Relaxed structures from a DFT study of these cases:
- MoCl5 adsorbed on a full inhibitor layer of trichloro(propyl)silane (bound by Si(nPr)Cl3 → SiC3H7* + 3 Cl*; 2.0 per nm²) on bare Mo(110)
- the reaction Mo-[C3H7Si]* + MoCl5 → Mo-MoCl4* + [C3H7Si]Cl at a full inhibitor layer of trichloro(propyl)silane (bound by Si(nPr)Cl3 → SiC3H7* + 3 Cl*; 2.0 per nm²) on bare Mo(110)
- MoCl5 adsorbed on a full inhibitor layer of trichloro(propyl)silane (bound by Si(nPr)Cl3 → SiC3H7* + 3 Cl*; 2.0 per nm²), less one molecule per cell, on bare Mo(110)
- the reaction MoCl5 → MoCl4* + Cl* at a full inhibitor layer of trichloro(propyl)silane (bound by Si(nPr)Cl3 → SiC3H7* + 3 Cl*; 2.0 per nm²), less one molecule per cell, on bare Mo(110)

They can include metastable forms and reference structures, such as a clean host or a free molecule. Learned potentials proposed many of the starting structures, and made any amorphous part.

A slab (C6Cl11H14Mo89Si2), relaxed in r2SCAN+rVV10 with the first 44 atoms held:
122
Lattice="12.9631 0 0 -6.1003 11.8623 0 0 0 25" pbc="T T F"
Mo 6.482 0 6
Mo 9.15 0.539 6
Mo 11.819 1.078 6
Mo 1.525 1.618 6
Mo 4.194 2.157 6
Mo 6.863 2.696 6
Mo 9.532 3.235 6
Mo -0.762 3.774 6
Mo 1.906 4.314 6
Mo 4.575 4.853 6
Mo 7.244 5.392 6
Mo -3.05 5.931 6
Mo -0.381 6.47 6
Mo 2.288 7.01 6
Mo 4.957 7.549 6
Mo 7.625 8.088 6
Mo -2.669 8.627 6
Mo 0 9.166 6
Mo 2.669 9.706 6
Mo 5.338 10.245 6
Mo -4.957 10.784 6
Mo -2.288 11.323 6
Mo 0 0 8.223
Mo 2.669 0.539 8.223
Mo 5.338 1.078 8.223
Mo 8.007 1.618 8.223
Mo 10.676 2.157 8.223
Mo 0.381 2.696 8.223
Mo 3.05 3.235 8.223
Mo 5.719 3.774 8.223
Mo 8.388 4.314 8.223
Mo -1.906 4.853 8.223
Mo 0.763 5.392 8.223
Mo 3.431 5.931 8.223
Mo 6.1 6.47 8.223
Mo 8.769 7.01 8.223
Mo -1.525 7.549 8.223
Mo 1.144 8.088 8.223
Mo 3.813 8.627 8.223
Mo 6.482 9.166 8.223
Mo -3.813 9.706 8.223
Mo -1.144 10.245 8.223
Mo 1.525 10.784 8.223
Mo 4.194 11.323 8.223
Mo 6.467 0 10.448
Mo 11.806 1.068 10.447
Mo 6.865 2.695 10.443
Mo 1.917 4.291 10.406
Mo 4.571 4.87 10.406
Mo -0.354 6.487 10.408
Mo 4.961 7.537 10.441
Mo -2.692 8.626 10.4
Mo -4.97 10.785 10.41
Mo 9.174 0.522 10.456
Mo 1.524 1.596 10.494
Mo 4.186 2.147 10.493
Mo 9.547 3.262 10.458
Mo -0.759 3.781 10.48
Mo 7.272 5.417 10.48
Mo 9.914 5.924 10.499
Mo 2.295 7.016 10.464
Mo 7.624 8.057 10.467
Mo -0.001 9.185 10.462
Mo 2.672 9.716 10.45
Mo 5.308 10.267 10.469
Mo -2.262 11.361 10.481
Mo 8.019 1.624 12.537
Mo 5.719 3.822 12.511
Mo 3.431 5.877 12.525
Mo -3.782 9.734 12.515
Mo -1.136 10.224 12.549
Mo 0.356 2.677 12.558
Mo -1.806 4.953 12.631
Mo -1.57 7.587 12.62
Mo 1.128 8.04 12.6
Mo 6.481 9.166 12.574
Mo 4.166 11.323 12.634
Mo 2.615 0.486 12.652
Mo 10.672 2.209 12.694
Mo 3.126 3.255 12.652
Mo 8.426 4.205 12.75
Mo 0.846 5.322 12.674
Mo 6.078 6.471 12.735
Mo 8.746 7.044 12.73
Mo 3.828 8.583 12.718
Mo 1.496 10.823 12.674
Mo -6.071 11.855 12.718
Mo 5.511 1.133 12.896
Si 6.914 2.807 14.415
Si -0.159 6.703 14.426
Cl 11.37 0.643 14.552
Cl 3.674 1.647 14.568
Cl 1.214 3.709 14.609
Cl 10.214 3.904 14.632
Cl 4.258 6.879 14.577
Mo 7.655 8.841 14.646
Cl 3.07 10.113 14.554
Cl -0.175 11.079 14.638
Cl -2.886 8.41 14.675
Cl -4.645 11.246 14.826
Cl 7.552 6.396 14.903
H 8.547 0.819 15.787
H 2.192 6.003 16.179
C 6.887 2.997 16.299
C -0.55 6.704 16.281
Cl 6.052 9.27 16.288
H -1.608 6.431 16.359
H 5.932 3.481 16.536
H 7.672 3.715 16.562
H -0.48 7.757 16.586
H 6.261 1.003 16.841
C 8.416 1.05 16.849
H 0.152 4.781 16.96
C 7.064 1.702 17.096
H 9.232 1.718 17.139
C 0.297 5.834 17.212
C 1.777 6.18 17.173
H 8.528 0.119 17.407
H 1.944 7.233 17.415
H 2.347 5.578 17.883
H 6.949 1.924 18.162
H -0.084 5.961 18.231
